Relaxed point defects in Sn4B2O11 (P2)

Each is one defect in a periodic cell, named by the atoms that it adds and removes. Nearby atoms may have rearranged, and its site needn't be the most stable one. Unless it was free, the lattice is the bulk crystal's, which may come from another functional.

B in place of one O atom (B13O65Sn24, charge +2, atomic moments summing to 0.7 μB), loosely relaxed in r2SCAN:
102
Lattice="-6.2616 0 -9.0972 7.1319 0 -8.9488 6.6967 -9.6648 0.0742" pbc="T T T"
Sn 2.561 -3.161 -16.45
Sn 5.881 -8.006 -16.437
O 3.839 -4.737 -16.284
O 1.231 -1.582 -16.266
O 5.786 -9.604 -15.059
O 5.82 -6.382 -15.048
O 2.717 -6.516 -14.247
B 2.671 -1.004 -14.193
O 2.85 -2.329 -14.109
B 6.125 -9.459 -13.706
B 6.156 -6.194 -13.681
O 0.618 -2.6 -13.613
O 7.418 -8.938 -13.484
O 7.379 -5.572 -13.462
B 1.857 -6.182 -13.299
B 1.843 -2.807 -13.155
B 8.51 -9.606 -13.078
O -1.378 -0.15 -12.805
O 5.33 -6.6 -12.733
O 5.303 -3.345 -12.742
O 2.203 -6.378 -11.94
O 8.919 -6.408 -11.879
O 2.242 -3.177 -11.926
O 8.965 -9.592 -11.798
Sn -1.244 -3.194 -10.803
O 0.126 -1.583 -10.781
Sn 5.468 -9.626 -10.739
Sn 12.148 -9.625 -10.675
O 6.799 -8.02 -10.669
Sn 5.459 -6.411 -10.744
O 0.088 -4.792 -10.738
O 6.782 -4.797 -10.677
Sn 5.467 -3.191 -10.744
O -2.527 -1.575 -10.668
O 6.779 -1.563 -10.702
Sn 2.122 -8.005 -10.613
O 4.161 -8.026 -10.585
O 4.153 -4.801 -10.588
Sn 8.818 -4.795 -10.578
O 4.156 -1.587 -10.57
O 10.85 -8.021 -10.477
Sn 2.116 -4.824 -10.535
Sn 8.823 -7.962 -10.438
Sn 2.143 -1.565 -10.435
O 2.064 -9.644 -9.388
O 2.064 -6.44 -9.31
O 2.069 -3.217 -9.299
O 8.746 -3.17 -9.348
O 8.757 -9.589 -9.207
O 8.764 -6.338 -9.214
O 5.521 -9.623 -8.655
O -1.216 -6.385 -8.718
O 5.547 -6.395 -8.651
O -1.193 -3.192 -8.726
O 12.217 -9.632 -8.58
O 5.549 -3.186 -8.647
O -3.255 -1.596 -7.557
Sn -1.228 -4.784 -7.45
Sn -1.199 -1.57 -7.49
Sn 2.144 -9.6 -7.38
O 3.432 -8.017 -7.397
Sn 5.472 -8 -7.399
O 3.415 -4.82 -7.407
Sn 5.446 -4.794 -7.394
O 3.404 -1.574 -7.425
Sn 5.426 -1.567 -7.407
O 0.797 -8.04 -7.312
O 10.113 -7.999 -7.302
O 0.799 -4.799 -7.314
O 0.818 -1.572 -7.338
O 7.494 -8 -7.212
Sn 2.111 -6.407 -7.224
Sn 2.13 -3.198 -7.223
Sn 8.823 -9.611 -7.141
Sn 8.813 -6.395 -7.135
O 7.512 -4.713 -7.116
O -1.336 -3.138 -6.103
O 5.315 -9.618 -6.039
O 5.371 -6.381 -6.023
O 5.242 -3.176 -6.034
O 2.272 -3.387 -5.257
O 2.256 -6.676 -5.246
O 2.256 -0.136 -5.247
B 5.647 -9.429 -4.672
B 5.583 -3.084 -4.674
B -0.989 -2.955 -4.74
B 5.688 -6.204 -4.65
O 0.229 -2.325 -4.536
O 6.867 -8.826 -4.436
O 6.9 -5.568 -4.417
B 1.446 -6.233 -4.297
B 1.433 -2.977 -4.326
B 8.101 -9.42 -4.239
O -1.926 -0.127 -3.812
O 4.852 -6.596 -3.704
O 4.772 -3.375 -3.688
O 1.771 -3.168 -2.967
O 8.468 -9.586 -2.882
Sn 5.016 -6.407 -1.715
Sn 1.695 -1.556 -1.661
O 6.34 -8.019 -1.642
O 3.715 -4.803 -1.545

B in place of one O atom (B13O65Sn24, charge +4, atomic moments summing to 0.7 μB), loosely relaxed in r2SCAN:
102
Lattice="-6.2616 0 -9.0972 7.1319 0 -8.9488 6.6967 -9.6648 0.0742" pbc="T T T"
Sn 5.861 -7.973 -16.484
O 3.825 -4.788 -16.377
O 1.182 -1.597 -16.432
Sn 2.501 -3.21 -16.254
O 5.984 -9.595 -15.188
O 5.789 -6.427 -14.988
O 2.674 -6.589 -14.274
O 2.622 -3.366 -14.263
O 2.591 -0.074 -14.191
B 6.031 -9.537 -13.841
B 6.129 -6.274 -13.618
O 0.634 -2.252 -13.481
O 7.331 -5.617 -13.402
B 1.867 -6.15 -13.331
B 1.84 -2.934 -13.293
O 7.153 -9.004 -13.168
B 8.495 -9.446 -13.112
O -1.656 -0.287 -13.12
O 5.321 -3.383 -12.679
O 5.355 -6.76 -12.622
O 2.252 -6.341 -11.961
O 8.955 -6.372 -11.862
O 2.199 -3.12 -11.926
O 8.926 -9.562 -11.794
Sn 5.825 -9.533 -11.306
Sn 2.084 -7.931 -10.681
Sn 5.562 -6.342 -10.657
O 0.146 -4.783 -10.675
Sn -1.137 -3.174 -10.717
Sn 5.484 -3.171 -10.708
O 0.101 -1.491 -10.71
Sn 12.147 -9.606 -10.649
Sn 2.183 -4.753 -10.566
O 4.206 -4.814 -10.585
O 6.846 -4.752 -10.609
O 6.801 -1.528 -10.565
O 4.194 -8.371 -10.483
O 6.83 -7.983 -10.532
O 10.908 -7.979 -10.455
Sn 8.886 -4.758 -10.507
O 4.195 -1.575 -10.55
Sn 2.183 -1.55 -10.535
O -2.531 -1.149 -10.482
Sn 8.91 -7.966 -10.432
B 3.989 -9.585 -9.563
O 2.223 -6.436 -9.323
O 2.063 -3.159 -9.306
O 8.876 -3.122 -9.266
O 8.799 -9.606 -9.224
O 2.517 -9.537 -9.249
O 8.799 -6.355 -9.229
O -1.175 -6.34 -8.688
O -1.269 -3.116 -8.676
O 5.021 -9.552 -8.559
O 12.195 -9.611 -8.59
O 5.369 -6.41 -8.607
O 5.456 -3.209 -8.634
Sn 5.396 -1.584 -7.455
O 0.849 -8.018 -7.392
Sn -1.293 -4.762 -7.393
O 3.364 -4.769 -7.364
O 3.377 -1.553 -7.356
O 0.713 -1.502 -7.357
O 7.465 -8.012 -7.3
O 10.1 -8.015 -7.292
Sn 5.474 -7.939 -7.283
O 0.737 -4.754 -7.329
Sn 5.398 -4.755 -7.323
O 7.447 -4.808 -7.275
O -3.349 -1.574 -7.328
Sn -1.317 -1.555 -7.349
Sn 8.794 -9.607 -7.154
Sn 8.802 -6.398 -7.153
Sn 2.024 -6.316 -7.229
Sn 2.059 -3.134 -7.234
Sn -4.717 -0.039 -7.196
O 5.285 -9.54 -5.984
O 5.326 -6.341 -5.962
O -1.318 -3.155 -6.036
O 5.344 -3.111 -5.963
O 2.225 -6.654 -5.259
O 2.223 -3.371 -5.269
O 2.164 -0.139 -5.245
B -0.982 -2.965 -4.668
B 5.651 -9.352 -4.612
B 5.7 -6.15 -4.591
B 5.671 -2.881 -4.598
O 6.855 -8.69 -4.43
O 6.913 -5.514 -4.408
O 0.22 -2.306 -4.438
B 1.439 -6.215 -4.27
B 1.445 -2.94 -4.299
B 8.047 -9.374 -4.234
O -1.846 -0.139 -3.746
O 4.877 -6.553 -3.646
O 4.838 -3.204 -3.602
O 1.868 -3.12 -2.946
O 8.383 -9.572 -2.848
Sn 5.049 -6.364 -1.673
Sn 1.659 -1.578 -1.639
O 6.359 -8.004 -1.547
O 3.78 -4.738 -1.527

B in place of one Sn atom (B13O66Sn23, charge -1), loosely relaxed in r2SCAN:
102
Lattice="-6.2616 0 -9.0972 7.1319 0 -8.9488 6.6967 -9.6648 0.0742" pbc="T T T"
Sn 5.942 -8.009 -16.403
O 3.839 -4.824 -16.393
O 1.23 -1.601 -16.371
Sn 2.532 -3.227 -16.286
O 5.885 -9.62 -15.042
O 5.886 -6.358 -15.035
O 2.669 -3.351 -14.29
O 2.717 -0.105 -14.303
O 2.702 -6.525 -14.242
B 6.19 -9.407 -13.683
B 6.192 -6.157 -13.674
O 7.385 -8.734 -13.46
O 0.657 -2.283 -13.513
O 7.401 -5.511 -13.43
B 8.597 -9.381 -13.261
B 1.831 -6.148 -13.327
B 1.857 -2.951 -13.326
O -1.337 -0.144 -12.808
O 5.351 -6.55 -12.733
O 5.354 -3.377 -12.681
O 2.205 -3.153 -11.962
O 8.928 -9.598 -11.901
O 2.142 -6.367 -11.948
O 8.951 -6.389 -11.899
Sn -1.22 -3.168 -10.75
Sn 5.459 -9.603 -10.749
O 4.127 -8.022 -10.712
O 6.8 -8.019 -10.692
Sn 5.464 -6.44 -10.741
O 0.101 -4.765 -10.656
Sn 5.476 -3.217 -10.683
Sn 12.161 -9.639 -10.627
Sn 2.095 -8.016 -10.632
O 6.784 -4.854 -10.561
Sn 2.132 -4.79 -10.575
O 4.172 -4.84 -10.573
O -2.52 -1.551 -10.643
Sn 2.146 -1.558 -10.593
O 4.179 -1.613 -10.554
O 6.794 -1.605 -10.602
O 0.085 -1.522 -10.641
Sn 8.842 -8.013 -10.493
O 10.872 -8.021 -10.452
Sn 8.844 -4.806 -10.515
O 2.109 -9.62 -9.342
O 8.828 -9.635 -9.274
O 2.105 -6.426 -9.339
O 8.827 -6.405 -9.271
O 2.093 -3.173 -9.346
O 8.788 -3.195 -9.27
O -1.159 -6.372 -8.68
O -1.218 -3.09 -8.67
O 5.266 -9.287 -8.618
O 5.27 -6.766 -8.602
O 5.482 -3.274 -8.6
O 12.231 -9.656 -8.545
B 4.743 -8.025 -8.206
O 3.533 -8.028 -7.517
O 3.396 -4.784 -7.466
O -3.29 -1.595 -7.5
Sn -1.257 -4.73 -7.435
O 3.404 -1.563 -7.379
Sn 5.439 -1.615 -7.373
O 0.777 -1.539 -7.406
Sn -1.26 -1.417 -7.399
Sn 2.139 -9.662 -7.268
O 0.867 -8.022 -7.346
O 7.569 -8.024 -7.288
O 10.21 -8.028 -7.264
Sn 2.143 -6.382 -7.262
Sn 5.43 -4.924 -7.333
O 7.468 -4.851 -7.323
O 0.791 -4.774 -7.339
Sn 2.101 -3.158 -7.261
Sn 8.789 -9.576 -7.151
Sn 8.795 -6.476 -7.151
O -1.327 -3.135 -6.064
O 5.372 -3.154 -5.983
O -1.363 -0.064 -6.003
O 5.142 -6.182 -5.87
O 2.253 -6.623 -5.282
O 2.258 -3.371 -5.268
O 2.24 -0.199 -5.236
B -0.982 -2.955 -4.707
B 5.673 -9.442 -4.649
B 5.64 -6.077 -4.614
B 5.703 -2.939 -4.63
O 6.908 -5.478 -4.455
O 0.239 -2.324 -4.497
O 6.9 -8.804 -4.395
B 1.468 -6.189 -4.307
B 1.444 -2.974 -4.303
B 8.097 -9.448 -4.228
O -1.843 -0.116 -3.708
O 4.923 -6.558 -3.591
O 4.897 -3.322 -3.649
O 8.461 -9.636 -2.853
O 1.785 -3.179 -2.937
Sn 5.037 -6.398 -1.644
Sn 1.699 -1.573 -1.564
O 6.345 -8.025 -1.542
O 3.743 -4.777 -1.516

Sn in place of one O atom (B12O65Sn25, charge +2), loosely relaxed in r2SCAN:
102
Lattice="-6.2616 0 -9.0972 7.1319 0 -8.9488 6.6967 -9.6648 0.0742" pbc="T T T"
O 3.817 -4.838 -16.41
O 1.197 -1.585 -16.413
Sn 5.836 -8.017 -16.343
Sn 2.533 -3.214 -16.283
O 5.754 -9.619 -15.042
O 5.784 -6.388 -15.025
O 2.707 -6.633 -14.301
O 2.684 -3.346 -14.297
O 2.527 -0.226 -14.298
B 6.031 -9.428 -13.672
B 6.045 -6.168 -13.656
O 0.65 -2.283 -13.557
O 7.242 -8.778 -13.433
O 7.228 -5.46 -13.422
B 1.946 -6.153 -13.342
B 1.859 -2.944 -13.346
B 8.396 -9.488 -13.246
O -1.475 -0.178 -12.797
O 5.244 -6.608 -12.712
O 5.314 -3.337 -12.729
O 2.22 -6.38 -11.978
O 8.894 -6.376 -11.965
O 2.196 -3.145 -11.981
O 8.855 -9.605 -11.911
O 10.859 -8.007 -10.775
Sn -1.221 -3.196 -10.82
Sn 5.442 -9.65 -10.742
Sn 2.15 -8.02 -10.655
O 6.76 -8.023 -10.663
Sn 5.453 -6.402 -10.728
O 0.12 -4.792 -10.688
O 6.797 -4.806 -10.654
Sn 5.474 -3.189 -10.745
O -2.529 -1.614 -10.672
O 0.092 -1.574 -10.734
Sn 5.524 0 -10.668
O 4.167 -8.027 -10.559
Sn 2.153 -4.77 -10.624
O 4.169 -4.791 -10.615
Sn 2.129 -1.586 -10.586
O 4.172 -1.555 -10.629
O 6.815 -1.586 -10.624
Sn 8.762 -8.018 -10.481
Sn 8.831 -4.785 -10.52
O 2.108 -9.605 -9.352
O 2.101 -6.428 -9.383
O 8.805 -9.629 -9.277
O 8.802 -6.412 -9.288
O 2.102 -3.193 -9.346
O 8.804 -3.193 -9.266
O -1.213 -6.437 -8.662
O 5.472 -6.382 -8.655
O -1.24 -3.213 -8.734
O 5.465 -3.172 -8.67
O -1.23 -0.002 -8.744
O 12.175 -9.588 -8.551
Sn -1.249 -1.597 -7.494
Sn 5.266 -8.031 -7.444
O 10.066 -8.026 -7.352
Sn 2.047 -6.35 -7.355
Sn -1.297 -4.779 -7.439
O 0.75 -4.785 -7.373
O 3.393 -4.807 -7.405
Sn 5.436 -4.769 -7.419
O -3.297 -1.587 -7.447
O 0.785 -1.587 -7.368
O 3.391 -1.57 -7.428
Sn 5.411 -1.575 -7.405
Sn -4.626 -0.018 -7.368
O 0.821 -8.014 -7.316
O 7.384 -8.028 -7.286
O 7.469 -4.801 -7.292
Sn 2.109 -3.173 -7.263
Sn 8.757 -9.623 -7.177
Sn 8.74 -6.436 -7.188
O -1.317 -3.167 -6.095
O -1.247 -0.062 -6.061
O 5.363 -3.143 -6.032
O 5.369 -6.24 -5.938
O 2.134 -6.394 -5.321
O 2.223 -3.38 -5.273
O 2.364 -0.191 -5.28
B 5.895 -9.531 -4.678
B 5.847 -5.999 -4.657
B -0.989 -2.95 -4.734
B 5.709 -2.949 -4.67
O 7.042 -8.817 -4.478
O 7.049 -5.396 -4.462
O 0.215 -2.282 -4.517
Sn 3.624 -7.912 -4.359
B 1.301 -6.065 -4.316
B 1.421 -2.951 -4.315
B 8.26 -9.445 -4.245
O 4.915 -3.404 -3.713
O -1.679 -0.114 -3.747
O 5.074 -6.458 -3.635
O 1.76 -3.168 -2.952
O 8.543 -9.627 -2.873
O 6.357 -8.019 -1.613
Sn 5.098 -6.377 -1.581
O 3.739 -4.834 -1.593
Sn 1.716 -1.583 -1.572

Sn in place of one O atom (B12O65Sn25, charge +4), loosely relaxed in r2SCAN:
102
Lattice="-6.2616 0 -9.0972 7.1319 0 -8.9488 6.6967 -9.6648 0.0742" pbc="T T T"
Sn 5.829 -7.943 -16.398
O 3.831 -4.774 -16.409
Sn 2.523 -3.164 -16.25
O 1.206 -1.456 -16.201
O 5.369 -9.602 -14.973
O 5.779 -6.352 -15.043
O 2.641 -3.293 -14.258
O 2.966 -0.077 -14.281
O 2.662 -6.615 -14.247
B 4.451 -9.629 -13.885
B 6.128 -6.168 -13.681
Sn 7.347 -9.445 -13.455
O 7.347 -5.546 -13.452
O 0.651 -2.121 -13.528
B 1.855 -6.158 -13.299
B 1.856 -2.88 -13.294
B 10.243 -9.627 -13.02
O -1.666 -0.079 -12.773
O 5.312 -6.618 -12.74
O 5.23 -3.262 -12.741
O 9.326 -9.601 -11.931
O 2.19 -6.362 -11.93
O 8.915 -6.353 -11.862
O 2.154 -3.1 -11.942
O 6.821 -8.099 -10.868
O 0.094 -1.453 -10.853
Sn 5.483 -6.384 -10.759
Sn -1.223 -3.162 -10.808
Sn 5.464 -3.178 -10.754
O 0.095 -4.761 -10.736
O 6.784 -4.771 -10.693
O 6.767 -1.502 -10.74
Sn 5.371 -9.612 -10.646
Sn 2.124 -4.772 -10.552
O 4.154 -4.787 -10.588
O -2.548 -1.584 -10.599
O 4.186 -1.549 -10.551
Sn 12.165 -9.595 -10.526
Sn 2.125 -7.956 -10.546
O 4.165 -7.974 -10.537
O 10.889 -7.983 -10.45
Sn 8.86 -7.943 -10.505
Sn 8.822 -4.759 -10.476
Sn 2.141 -1.571 -10.544
O 2.044 -9.6 -9.343
O 8.734 -9.586 -9.323
O 2.007 -6.387 -9.279
O 2.043 -3.157 -9.299
O 8.712 -6.385 -9.233
O 8.688 -3.154 -9.222
O -1.15 -6.386 -8.722
O 5.557 -6.388 -8.678
O -1.126 -3.153 -8.737
O 5.52 -3.158 -8.658
O 5.519 -9.599 -8.613
O 12.221 -9.584 -8.485
Sn -1.26 -4.76 -7.48
O -3.284 -1.584 -7.505
Sn -1.242 -1.572 -7.48
O 3.399 -7.973 -7.419
Sn 5.437 -7.955 -7.407
O 10.064 -7.981 -7.357
O 3.409 -4.786 -7.369
Sn 5.44 -4.773 -7.404
Sn 5.422 -1.571 -7.415
O 3.379 -1.55 -7.407
Sn 2.188 -9.61 -7.309
Sn 8.794 -9.595 -7.282
O 0.78 -4.771 -7.262
O 7.468 -8.035 -7.157
Sn 2.081 -6.385 -7.2
O 7.467 -4.762 -7.22
Sn 2.1 -3.176 -7.203
O 0.795 -1.501 -7.217
O 0.737 -8.094 -7.091
Sn 8.772 -6.368 -7.137
O -1.358 -3.141 -6.108
O 5.252 -9.591 -6.046
O 5.374 -6.361 -6.026
O 5.409 -3.099 -6.016
O 2.25 -6.617 -5.217
O 2.334 -3.26 -5.216
O 9.28 -9.587 -5.068
B 5.608 -9.475 -4.741
B 5.708 -6.157 -4.657
B -1.017 -2.98 -4.739
B 5.707 -2.879 -4.665
O 0.216 -2.406 -4.505
O 6.911 -9.224 -4.428
O 6.913 -5.507 -4.429
B 1.434 -6.168 -4.275
B 1.449 -2.981 -4.27
B 8.215 -9.476 -4.118
O 4.543 -9.586 -3.791
O 4.902 -6.615 -3.709
O 4.922 -3.293 -3.701
O 1.787 -3.142 -2.901
O 8.572 -9.591 -2.813
O 6.356 -8.033 -1.702
Sn 5.05 -6.368 -1.721
O 3.731 -4.772 -1.548
Sn 1.671 -1.572 -1.527

Sn in place of one O atom (B12O65Sn25, charge +6), loosely relaxed in r2SCAN:
102
Lattice="-6.2616 0 -9.0972 7.1319 0 -8.9488 6.6967 -9.6648 0.0742" pbc="T T T"
Sn 5.836 -7.968 -16.421
O 3.823 -4.709 -16.293
Sn 2.544 -3.105 -16.339
O 1.208 -1.5 -16.252
O 5.615 -9.569 -15.092
O 5.824 -6.355 -15.036
O 2.745 -6.562 -14.23
O 2.672 -2.679 -14.177
B 6.022 -9.527 -13.763
B 6.222 -6.188 -13.691
O 7.393 -9.257 -13.634
O 7.406 -5.508 -13.465
O 0.406 -2.545 -13.484
B 1.893 -6.174 -13.297
B 1.643 -2.873 -13.23
Sn 3.856 -1.65 -12.885
O 5.297 -3.076 -12.758
O -1.486 -0.15 -12.837
O 5.456 -6.689 -12.711
B 7.908 -9.273 -12.404
O 2.36 -0.326 -12.156
O 2.211 -3.046 -11.952
O 2.269 -6.333 -11.931
O 8.912 -6.372 -11.829
O 7.33 -8.587 -11.318
Sn -1.308 -0.028 -10.868
Sn 5.335 -6.262 -10.787
O 0.099 -4.755 -10.766
Sn -1.307 -3.229 -10.823
O 0.036 -1.611 -10.765
O 4.137 -1.57 -10.803
O 6.777 -4.766 -10.743
O 4.134 -4.655 -10.699
O 6.787 -1.53 -10.742
Sn 12.292 -9.555 -10.573
Sn 2.195 -7.97 -10.639
O 4.286 -7.993 -10.598
O 10.937 -8.047 -10.594
Sn 5.566 -3.167 -10.61
O -2.558 -1.6 -10.627
Sn 2.098 -4.808 -10.518
Sn 8.827 -4.746 -10.532
Sn 9.008 -7.869 -10.321
Sn 1.981 -1.569 -10.317
O 2.085 -9.614 -9.442
O 2.15 -6.436 -9.313
O 2.114 -3.225 -9.289
O 8.712 -3.119 -9.289
O 8.824 -9.546 -9.242
O 8.635 -6.3 -9.195
O 5.561 -9.561 -8.737
O -1.204 -6.398 -8.749
O 5.561 -6.369 -8.73
O -1.264 -3.179 -8.743
O 12.198 -9.632 -8.565
O 5.529 -3.136 -8.607
Sn -1.214 -1.535 -7.589
Sn 2.044 -9.576 -7.461
Sn -1.251 -4.785 -7.496
O 3.375 -1.555 -7.488
Sn 5.443 -7.968 -7.444
O 10.067 -7.95 -7.402
O 3.418 -4.83 -7.435
Sn 5.439 -4.779 -7.367
O 0.809 -1.559 -7.426
O 3.396 -8.058 -7.342
O 0.762 -8.021 -7.29
O 0.786 -4.782 -7.33
O -3.292 -1.462 -7.322
Sn 5.394 -1.544 -7.328
O 7.47 -7.984 -7.229
Sn 2.104 -6.395 -7.19
Sn 2.137 -3.196 -7.206
Sn 8.81 -9.585 -7.136
Sn 8.775 -6.346 -7.094
O 7.484 -4.675 -7.106
O 5.378 -9.612 -6.083
O -1.331 -3.092 -6.123
O 5.397 -6.385 -6.048
O 5.163 -3.168 -6.026
O 2.353 -3.421 -5.252
O 2.235 -0.165 -5.259
O 2.254 -6.681 -5.21
B 5.714 -9.424 -4.765
B -0.884 -2.92 -4.834
B 5.726 -6.21 -4.67
B 5.419 -3.091 -4.648
O 0.312 -2.377 -4.553
O 6.866 -8.853 -4.365
O 6.935 -5.564 -4.42
B 1.471 -6.193 -4.265
B 1.531 -3.015 -4.317
B 8.137 -9.421 -4.223
O -1.898 -0.177 -3.864
O 4.897 -6.632 -3.729
O 4.61 -3.461 -3.684
O 8.539 -9.561 -2.878
O 1.808 -3.166 -2.944
Sn 5.078 -6.378 -1.755
O 6.413 -7.978 -1.66
Sn 1.707 -1.552 -1.667
O 3.71 -4.852 -1.49

Sn in place of one O atom (B12O65Sn25, charge +3, atomic moments summing to 0.8 μB), loosely relaxed in r2SCAN:
102
Lattice="-6.2616 0 -9.0972 7.1319 0 -8.9488 6.6967 -9.6648 0.0742" pbc="T T T"
O 3.826 -4.819 -16.411
O 1.182 -1.601 -16.379
Sn 5.852 -8.014 -16.349
Sn 2.529 -3.219 -16.268
O 5.736 -9.622 -15.051
O 5.792 -6.384 -15.038
O 2.719 -6.625 -14.292
O 2.678 -3.344 -14.283
O 2.573 -0.098 -14.276
B 5.997 -9.443 -13.676
B 6.06 -6.169 -13.668
O 0.652 -2.263 -13.554
O 7.208 -8.79 -13.438
O 7.256 -5.474 -13.444
B 1.947 -6.16 -13.335
B 1.854 -2.937 -13.333
B 8.369 -9.464 -13.233
O -1.5 -0.197 -12.797
O 5.261 -6.604 -12.721
O 5.319 -3.343 -12.739
O 2.22 -6.379 -11.97
O 2.183 -3.141 -11.968
O 8.841 -9.588 -11.912
O 8.882 -6.387 -11.941
O 10.837 -8.013 -10.876
Sn -1.222 -3.191 -10.828
Sn 5.473 -3.191 -10.756
Sn 5.424 -9.647 -10.745
Sn 5.436 -6.405 -10.737
O 0.111 -4.8 -10.703
O 0.085 -1.56 -10.709
O 4.168 -1.554 -10.651
Sn 12.206 -9.661 -10.601
Sn 2.139 -8.013 -10.649
O 4.155 -8.025 -10.571
O 6.746 -8.024 -10.638
Sn 2.146 -4.775 -10.618
O 4.164 -4.791 -10.602
O 6.788 -4.817 -10.636
O -2.534 -1.612 -10.647
Sn 2.123 -1.581 -10.574
O 6.808 -1.57 -10.649
Sn 8.75 -8.017 -10.476
Sn 8.825 -4.779 -10.509
O 2.105 -6.431 -9.358
O 2.103 -9.601 -9.342
O 8.832 -9.622 -9.267
O 8.823 -6.413 -9.277
O 2.097 -3.197 -9.335
O 8.791 -3.183 -9.252
O -1.214 -6.44 -8.683
O -1.238 -3.211 -8.74
O 5.466 -3.169 -8.676
O 5.411 -9.633 -8.649
O 12.179 -9.588 -8.557
O 5.422 -6.409 -8.637
Sn -1.298 -4.78 -7.45
Sn -1.251 -1.598 -7.504
Sn 5.44 -8.023 -7.405
O 0.741 -4.766 -7.354
O 3.387 -4.81 -7.374
Sn 5.435 -4.762 -7.426
O -3.305 -1.574 -7.419
O 0.783 -1.564 -7.373
O 3.398 -1.584 -7.434
Sn 5.405 -1.575 -7.402
Sn -4.672 -0.047 -7.374
O 0.84 -8.015 -7.313
O 7.468 -8.026 -7.284
O 10.088 -8.022 -7.349
Sn 2.01 -6.32 -7.335
O 7.469 -4.812 -7.296
Sn 8.808 -9.638 -7.166
Sn 8.788 -6.413 -7.176
Sn 2.098 -3.158 -7.247
O -1.315 -3.158 -6.105
O -1.227 -0.034 -6.081
O 5.404 -6.286 -5.983
O 5.374 -3.15 -6.034
O 2.152 -6.492 -5.283
O 2.211 -3.392 -5.265
O 2.39 -0.2 -5.27
B 5.916 -9.514 -4.698
B 5.843 -6.038 -4.685
B -0.989 -2.946 -4.743
B 5.715 -2.944 -4.67
O 7.065 -8.826 -4.483
O 7.03 -5.43 -4.458
O 0.212 -2.267 -4.523
Sn 3.633 -7.987 -4.4
B 1.308 -6.095 -4.292
B 1.411 -2.95 -4.309
B 8.285 -9.456 -4.237
O -1.712 -0.043 -3.789
O 5.031 -6.498 -3.688
O 4.922 -3.404 -3.716
O 8.546 -9.629 -2.863
O 1.744 -3.167 -2.945
O 6.343 -8.017 -1.632
Sn 5.079 -6.376 -1.616
O 3.733 -4.829 -1.604
Sn 1.711 -1.583 -1.572

Sn in place of one O atom (B12O65Sn25, charge +5, atomic moments summing to 0.8 μB), loosely relaxed in r2SCAN:
102
Lattice="-6.2616 0 -9.0972 7.1319 0 -8.9488 6.6967 -9.6648 0.0742" pbc="T T T"
Sn 5.853 -7.984 -16.418
O 3.835 -4.755 -16.34
Sn 2.535 -3.158 -16.309
O 1.223 -1.515 -16.237
O 5.63 -9.589 -15.081
O 5.839 -6.367 -15.048
O 2.733 -6.569 -14.249
O 2.644 -3.071 -14.212
B 5.968 -9.511 -13.733
B 6.208 -6.188 -13.699
O 7.304 -9.123 -13.547
O 7.402 -5.532 -13.456
O 0.439 -2.471 -13.476
B 1.89 -6.163 -13.316
B 1.654 -2.969 -13.255
Sn 3.854 -1.477 -13.107
O 5.264 -3.02 -12.783
O -1.541 -0.175 -12.82
O 5.397 -6.641 -12.737
B 7.764 -9.1 -12.297
O 2.26 -0.038 -12
O 2.244 -6.334 -11.948
O 2.168 -3.062 -11.943
O 8.916 -6.402 -11.838
O 7.131 -8.431 -11.211
O 4.105 -1.519 -10.897
Sn 5.369 -6.294 -10.794
Sn -1.299 -3.227 -10.828
Sn -1.348 -0.032 -10.838
O 0.098 -4.759 -10.749
O 6.765 -4.757 -10.747
O 4.139 -4.691 -10.699
Sn 5.502 -3.153 -10.676
O 0.023 -1.59 -10.747
O 6.781 -1.553 -10.7
Sn 12.291 -9.568 -10.573
Sn 2.186 -7.969 -10.643
O 4.257 -7.992 -10.605
O -2.575 -1.62 -10.619
O 10.96 -8.034 -10.543
Sn 2.105 -4.796 -10.539
Sn 8.82 -4.772 -10.524
Sn 2.002 -1.566 -10.403
Sn 9.016 -7.933 -10.342
O 2.099 -9.625 -9.437
O 2.144 -6.428 -9.319
O 2.12 -3.203 -9.304
O 8.73 -3.144 -9.272
O 8.795 -9.582 -9.222
O 8.656 -6.347 -9.216
O 5.512 -9.581 -8.704
O -1.182 -6.411 -8.746
O 5.556 -6.399 -8.736
O -1.255 -3.179 -8.74
O 12.207 -9.644 -8.557
O 5.499 -3.139 -8.648
Sn -1.211 -1.547 -7.558
Sn -1.245 -4.795 -7.505
O 3.391 -1.572 -7.467
Sn 2.066 -9.596 -7.449
Sn 5.452 -7.982 -7.423
O 10.084 -7.978 -7.391
O 3.42 -4.835 -7.439
Sn 5.438 -4.787 -7.408
O 0.805 -1.571 -7.377
O 3.403 -8.062 -7.34
O 0.777 -8.044 -7.286
O 0.793 -4.789 -7.34
Sn 5.411 -1.562 -7.338
O -3.292 -1.495 -7.27
O 7.481 -8.008 -7.249
Sn 2.103 -6.404 -7.202
O 7.474 -4.733 -7.19
Sn 2.138 -3.201 -7.219
Sn 8.819 -9.612 -7.134
Sn 8.784 -6.377 -7.119
O 5.399 -6.378 -6.054
O -1.303 -3.121 -6.123
O 5.403 -9.597 -6.034
O 5.226 -3.182 -6.036
O 2.345 -3.431 -5.261
O 2.293 -0.186 -5.254
O 2.264 -6.669 -5.223
B -0.891 -2.919 -4.82
B 5.808 -9.347 -4.732
B 5.736 -6.185 -4.679
B 5.479 -3.066 -4.654
O 0.312 -2.387 -4.525
O 6.981 -8.741 -4.443
O 6.942 -5.523 -4.448
B 1.474 -6.206 -4.27
B 1.533 -3.028 -4.315
B 8.199 -9.4 -4.233
O -1.735 -0.087 -3.794
O 4.925 -6.62 -3.728
O 4.661 -3.457 -3.7
O 8.525 -9.579 -2.875
O 1.824 -3.189 -2.944
Sn 5.082 -6.381 -1.747
Sn 1.688 -1.579 -1.655
O 6.419 -7.984 -1.648
O 3.712 -4.853 -1.505
